Relaxed structures: P4/mmm Ba2Nb5O9(001) on Fm-3m CaSe(100)

1 cell of Ba2Nb5O9(001) on 1 of CaSe(100), with [010] along [011]; the film is strained by +0.4% and +0.4% in the plane and −0.1% along its normal. The learned potential PET-MAD placed the film on the substrate, for up to three pairs of terminations. DFT then relaxed up to 6 Å on each side of the interface, with the rest of the substrate held and the rest of the film rigid, and the same atoms of each slab alone.

The interface (Ba2Ca7Nb5O9Se7), relaxed in r2SCAN+rVV10:
30
Lattice="4.1864 0 0 0 4.1864 0 0 0 44.8" pbc="T T F"
Se 2.094 2.092 7.199
Ca 0.001 4.185 7.311
Ca 2.094 2.093 10.164
Se 4.185 4.186 10.206
Ca 0 0 13.143
Se 2.093 2.093 13.143
Se 0 0 16.103
Ca 2.093 2.093 16.103
Ca 0 0 19.064
Se 2.093 2.093 19.064
Ca 2.092 2.095 21.964
Se 4.185 0.002 22.078
Se 2.09 2.097 24.828
Ca 4.184 0.004 25.296
O 2.089 0.004 27.378
O 4.183 2.098 27.378
Nb 2.09 2.098 27.471
Nb 2.09 0.005 29.465
O 4.183 0.005 29.495
Nb 4.183 2.098 29.466
Nb 2.089 2.098 31.473
O 2.089 0.005 31.591
O 4.183 2.098 31.591
Ba 4.184 0.006 33.458
O 2.088 2.097 33.608
O 2.092 0.002 35.594
Nb 2.091 2.097 35.579
O 4.183 2.099 35.594
Ba 0.006 0.005 37.408
O 2.082 2.093 37.55

The strained slab of P4/mmm Ba2Nb5O9(001) alone (Ba2Nb5O9), relaxed in r2SCAN+rVV10:
16
Lattice="4.1864 0 0 0 4.1864 0 0 0 24" pbc="T T F"
O 2.081 0.013 6.94
O 4.174 2.106 6.94
Nb 2.081 2.106 7.033
Nb 2.081 0.01 8.984
Nb 4.175 2.106 8.984
O 4.174 0.013 9.059
Nb 2.08 2.107 11.022
O 2.081 0.013 11.127
O 4.173 2.106 11.128
Ba 4.175 0.014 12.997
O 2.078 2.104 13.147
O 2.083 0.01 15.133
Nb 2.082 2.105 15.118
O 4.173 2.107 15.133
Ba 4.183 0.013 16.947
O 2.073 2.101 17.089

The interface (Ba2Ca7Nb5O9Se7), relaxed in r2SCAN+rVV10:
30
Lattice="4.1864 0 0 0 4.1864 0 0 0 44.8" pbc="T T F"
Se 2.094 2.092 7.036
Ca 0.001 4.185 7.148
Ca 2.094 2.093 10.001
Se 4.185 4.186 10.043
Ca 0 0 12.98
Se 2.093 2.093 12.98
Se 0 0 15.94
Ca 2.093 2.093 15.94
Ca 0 0 18.901
Se 2.093 2.093 18.901
Ca 2.093 2.094 21.82
Se 0 0 21.891
Se 2.093 2.094 24.72
Ca 0 0.001 24.964
O 0 0.002 27.515
Ba 2.092 2.096 27.79
O 2.093 0.003 29.548
Nb 4.185 0.003 29.538
O 4.185 2.096 29.548
O 4.186 0.003 31.499
Ba 2.092 2.095 31.663
O 2.091 0.001 33.51
O 4.185 2.094 33.51
Nb 0 0.002 33.623
O 2.093 2.093 35.573
Nb 2.091 0 35.678
Nb 0.002 2.086 35.678
Nb 0.005 0.009 37.61
O 2.091 0.002 37.728
O 4.183 2.096 37.729

The strained slab of P4/mmm Ba2Nb5O9(001) alone (Ba2Nb5O9), relaxed in r2SCAN+rVV10:
16
Lattice="4.1864 0 0 0 4.1864 0 0 0 24" pbc="T T F"
O 4.183 0.006 6.95
Ba 2.093 2.1 7.034
O 2.091 0.006 8.876
Nb 4.185 0.006 8.886
O 4.185 2.099 8.876
O 4.184 0.007 10.865
Ba 2.091 2.099 11.023
O 2.09 0.005 12.875
O 4.184 2.098 12.875
Nb 4.185 0.006 12.988
O 2.092 2.097 14.938
Nb 2.09 0.004 15.043
Nb 0 2.09 15.043
Nb 0.004 0.013 16.976
O 2.09 0.006 17.093
O 4.182 2.1 17.095
